Relaxed crystal structures

Li2PoO3 (C2/m), relaxed in r2SCAN:
{"group": "C2/m", "cell": {"a": 5.581, "b": 9.929, "c": 5.341, "beta": 107.78}, "sites": [["Po", "4g", 0, 0.1675, 0], ["Li", "2b", 0, 0.5, 0], ["Li", "2c", 0, 0, 0.5], ["Li", "4h", 0, 0.3679, 0.5], ["O", "4i", 0.2385, 0, 0.2645], ["O", "8j", 0.2281, 0.3333, 0.2378]]}

Li2PoO3 (P-1), no spin, relaxed in r2SCAN:
{"group": "P-1", "cell": {"a": 5.732, "b": 6.469, "c": 4.996, "alpha": 90.37, "beta": 97.79, "gamma": 124.86}, "sites": [["Po", "2i", 0.8597, 0.1887, 0.0186], ["Li", "1e", 0.5, 0.5, 0], ["Li", "1b", 0, 0, 0.5], ["Li", "2i", 0.587, 0.3555, 0.4942], ["O", "2i", 0.2315, 0.3033, 0.2727], ["O", "2i", 0.8121, 0.438, 0.1975], ["O", "2i", 0.6354, 0.9128, 0.2664]]}

LiTlO2 (Fd-3m), relaxed in r2SCAN:
{"group": "Fd-3m", "origin": 2, "cell": {"a": 9.186}, "sites": [["Li", "16c", 0, 0, 0], ["Tl", "16d", 0.5, 0.5, 0.5], ["O", "32e", 0.2505, 0.2505, 0.2505]]}
